Relaxed structures: P6/mmm NbAu2(10-10) on R3m InGaZnO4(11-20)

8 cells of NbAu2(10-10) on 2 of InGaZnO4(11-20), with [1-210] along [2-201]; the film is strained by +0.9% and −4.2% in the plane and +1.3% along its normal. The learned potential PET-MAD placed the film on the substrate, for up to three pairs of terminations. DFT then relaxed up to 6 Å on each side of the interface, with the rest of the substrate held and the rest of the film rigid, and the same atoms of each slab alone.

The interface (48 Au, 22 Ga, 22 In, 24 Nb, 88 O and 22 Zn atoms), relaxed in r2SCAN+rVV10:
226
Lattice="-3.822 8.5737 0 -11.4659 0 0 0 0 43.2" pbc="T T F"
O -13.31 4.18 7.014
O -7.577 4.18 7.014
O -13.363 7.833 7.044
O -7.63 7.833 7.044
O -11.153 2.14 7.125
O -5.42 2.14 7.125
O -9.683 5.733 7.157
O -3.95 5.733 7.157
In -9.531 3.436 7.272
In -3.798 3.436 7.272
Ga -13.57 6.018 7.286
Ga -7.837 6.018 7.286
Zn -11.1 0.28 7.383
Zn -5.367 0.28 7.383
O -8.553 2 8.685
O -2.82 2 8.685
In -12.398 3.05 8.686
In -6.665 3.05 8.686
O -10.439 8.067 8.653
O -4.706 8.067 8.653
Zn -12.371 8.566 8.667
Zn -6.638 8.566 8.667
O -12.428 6.097 8.83
Ga -10.542 6.088 8.767
O -6.695 6.097 8.83
Ga -4.809 6.088 8.767
O -10.586 4.138 8.998
O -4.853 4.138 8.998
O -11.488 1.94 10.415
O -5.755 1.94 10.415
In -9.554 2.963 10.442
In -3.821 2.963 10.442
O -7.678 4.095 10.409
O -1.945 4.095 10.409
Ga -13.383 6.053 10.446
Ga -7.65 6.053 10.446
O -9.55 6.177 10.424
O -3.817 6.177 10.424
O -13.33 8.072 10.379
O -7.597 8.072 10.379
Zn -15.267 8.552 10.435
Zn -9.534 8.552 10.435
Zn -8.599 0.006 12.071
Zn -2.866 0.006 12.071
O -8.599 1.974 12.071
O -2.866 1.974 12.071
In -12.421 3.033 12.071
In -6.688 3.033 12.071
O -10.51 4.107 12.071
O -4.777 4.107 12.071
O -12.421 6.074 12.071
Ga -10.51 6.055 12.071
O -6.688 6.074 12.071
Ga -4.777 6.055 12.071
O -10.51 8.024 12.071
O -4.777 8.024 12.071
Zn -11.466 0.006 13.726
Zn -5.733 0.006 13.726
O -11.466 1.974 13.726
O -5.733 1.974 13.726
In -9.555 3.033 13.726
In -3.822 3.033 13.726
O -7.644 4.107 13.726
O -1.911 4.107 13.726
Ga -13.377 6.055 13.726
O -9.555 6.074 13.726
Ga -7.644 6.055 13.726
O -3.822 6.074 13.726
O -13.377 8.024 13.726
O -7.644 8.024 13.726
Zn -8.599 0.006 15.381
Zn -2.866 0.006 15.381
O -8.599 1.974 15.381
O -2.866 1.974 15.381
In -12.421 3.033 15.381
In -6.688 3.033 15.381
O -10.51 4.107 15.381
O -4.777 4.107 15.381
O -12.421 6.074 15.381
Ga -10.51 6.055 15.381
O -6.688 6.074 15.381
Ga -4.777 6.055 15.381
O -10.51 8.024 15.381
O -4.777 8.024 15.381
Zn -11.466 0.006 17.036
Zn -5.733 0.006 17.036
O -11.466 1.974 17.036
O -5.733 1.974 17.036
In -9.555 3.033 17.036
In -3.822 3.033 17.036
O -7.644 4.107 17.036
O -1.911 4.107 17.036
Ga -13.377 6.055 17.036
O -9.555 6.074 17.036
Ga -7.644 6.055 17.036
O -3.822 6.074 17.036
O -13.377 8.024 17.036
O -7.644 8.024 17.036
Zn -8.599 0.006 18.691
Zn -2.866 0.006 18.691
O -8.599 1.974 18.691
O -2.866 1.974 18.691
In -12.421 3.033 18.691
In -6.688 3.033 18.691
O -10.51 4.107 18.691
O -4.777 4.107 18.691
O -12.421 6.074 18.691
Ga -10.51 6.055 18.691
O -6.688 6.074 18.691
Ga -4.777 6.055 18.691
O -10.51 8.024 18.691
O -4.777 8.024 18.691
Zn -11.382 0.074 20.175
O -3.735 6.013 20.248
Zn -5.702 0.006 20.337
In -9.54 3.073 20.32
O -9.556 6.028 20.345
O -11.465 1.991 20.367
O -5.713 1.957 20.361
In -3.817 3.061 20.361
O -7.597 4.124 20.365
O -1.883 4.105 20.39
Ga -7.642 6.038 20.363
Ga -13.319 6.069 20.401
O -7.64 8.004 20.366
O -13.33 8.072 20.378
O -4.814 7.925 21.65
Zn -8.377 0.224 21.819
Ga -4.808 5.96 21.824
O -8.525 2.143 21.943
O -2.822 1.921 22.015
In -12.488 3.049 22.03
O -10.652 4.009 21.964
O -4.78 4.093 21.959
Ga -10.463 6.026 22
O -12.327 6.191 22.011
Zn -6.62 8.493 21.973
In -6.585 3.015 22.06
O -6.724 6.118 22.059
O -10.373 8.025 22.078
Zn -15.007 8.252 22.983
O -3.588 6.257 23.244
O -9.351 5.516 23.459
O -13.209 8.553 23.581
In -9.595 3.297 23.653
Ga -7.455 5.84 23.826
O -6.153 1.849 23.902
Ga -12.426 6.91 23.937
Zn -9.756 8.522 23.945
O -2.688 0.035 24.047
O -11.721 1.252 23.997
O -13.142 3.922 23.975
O -7.077 3.987 24.002
In -3.321 2.199 24.075
Nb -3.276 5.069 24.682
Nb -10.118 1.063 25.423
Nb -5.491 3.415 25.432
Nb -9.837 6.357 25.433
Nb -1.182 0.269 25.548
Nb -7.7 2.26 25.492
Nb -12.309 5.058 25.609
Nb -7.475 7.661 25.631
Au -5.285 6.09 26.459
Au -9.953 3.713 26.581
Au -14.302 7.017 26.604
Au -11.86 8.033 26.606
Au -5.705 0.658 26.73
Au -3.339 1.798 26.803
Au -7.651 4.958 26.788
Au -12.335 2.655 26.909
Au -8.993 1.619 28.104
Au -6.657 2.801 28.148
Au -4.34 3.993 28.069
Au -10.941 5.881 28.114
Au -11.356 0.488 28.168
Au -13.372 4.889 28.162
Au -8.607 7.09 28.176
Au -6.17 8.124 28.16
Nb -6.889 0.056 29.459
Nb -4.526 1.18 29.472
Nb -2.122 2.222 29.494
Nb -11.172 3.26 29.487
Nb -8.805 4.35 29.464
Nb -6.43 5.465 29.464
Nb -4.008 6.5 29.473
Nb -13.071 7.551 29.464
Au -11.43 0.61 30.849
Au -9.041 1.682 30.849
Au -6.652 2.753 30.849
Au -4.263 3.825 30.849
Au -13.341 4.897 30.849
Au -10.952 5.969 30.849
Au -8.563 7.04 30.849
Au -6.175 8.112 30.849
Au -5.696 0.61 32.153
Au -3.308 1.682 32.153
Au -12.385 2.753 32.153
Au -9.996 3.825 32.153
Au -7.607 4.897 32.153
Au -5.218 5.968 32.153
Au -14.296 7.04 32.153
Au -11.907 8.112 32.153
Nb -1.159 0.075 33.565
Nb -10.237 1.147 33.565
Nb -7.848 2.219 33.565
Nb -5.459 3.29 33.565
Nb -3.07 4.362 33.565
Nb -12.148 5.434 33.565
Nb -9.759 6.505 33.565
Nb -7.37 7.577 33.565
Au -5.694 0.608 34.857
Au -3.305 1.679 34.857
Au -12.382 2.751 34.857
Au -9.994 3.823 34.857
Au -7.605 4.894 34.857
Au -5.216 5.966 34.857
Au -14.293 7.038 34.857
Au -11.905 8.11 34.857
Au -11.419 0.61 36.229
Au -9.03 1.682 36.229
Au -6.641 2.754 36.229
Au -4.253 3.825 36.229
Au -13.33 4.897 36.229
Au -10.941 5.969 36.229
Au -8.552 7.041 36.229
Au -6.163 8.112 36.229

The strained slab of P6/mmm NbAu2(10-10) alone (48 Au and 24 Nb atoms), relaxed in r2SCAN+rVV10:
72
Lattice="-3.822 8.5737 0 -11.4659 0 0 0 0 24" pbc="T T F"
Nb -1.159 0.07 6.694
Nb -10.238 1.141 6.695
Nb -7.848 2.214 6.695
Nb -5.46 3.285 6.695
Nb -3.071 4.356 6.694
Nb -12.148 5.428 6.695
Nb -9.759 6.499 6.694
Nb -7.371 7.571 6.695
Au -5.699 0.605 7.622
Au -3.31 1.677 7.622
Au -12.387 2.748 7.623
Au -9.998 3.82 7.624
Au -7.61 4.892 7.625
Au -5.221 5.964 7.623
Au -14.298 7.035 7.624
Au -11.909 8.107 7.622
Au -11.431 0.605 9.21
Au -9.042 1.676 9.21
Au -6.653 2.748 9.21
Au -4.265 3.82 9.21
Au -13.342 4.892 9.21
Au -10.953 5.964 9.21
Au -8.565 7.036 9.21
Au -6.176 8.107 9.21
Nb -6.892 0.069 10.51
Nb -4.503 1.14 10.51
Nb -2.115 2.212 10.51
Nb -11.192 3.284 10.51
Nb -8.803 4.355 10.51
Nb -6.414 5.427 10.51
Nb -4.026 6.499 10.51
Nb -13.103 7.571 10.51
Au -11.429 0.604 11.902
Au -9.041 1.676 11.902
Au -6.652 2.747 11.902
Au -4.263 3.819 11.902
Au -13.34 4.891 11.902
Au -10.952 5.963 11.902
Au -8.563 7.034 11.902
Au -6.174 8.106 11.902
Au -5.696 0.604 13.206
Au -3.307 1.675 13.206
Au -12.384 2.747 13.206
Au -9.996 3.819 13.206
Au -7.607 4.891 13.206
Au -5.218 5.962 13.206
Au -14.295 7.034 13.206
Au -11.907 8.106 13.206
Nb -1.159 0.069 14.618
Nb -10.236 1.141 14.618
Nb -7.848 2.212 14.618
Nb -5.459 3.284 14.618
Nb -3.07 4.356 14.618
Nb -12.147 5.428 14.618
Nb -9.759 6.499 14.618
Nb -7.37 7.571 14.618
Au -5.694 0.601 15.91
Au -3.305 1.673 15.91
Au -12.382 2.745 15.91
Au -9.993 3.817 15.91
Au -7.605 4.888 15.91
Au -5.216 5.96 15.91
Au -14.293 7.032 15.91
Au -11.904 8.103 15.91
Au -11.418 0.604 17.282
Au -9.03 1.676 17.282
Au -6.641 2.748 17.282
Au -4.252 3.819 17.282
Au -13.329 4.891 17.282
Au -10.941 5.963 17.282
Au -8.552 7.035 17.282
Au -6.163 8.106 17.282
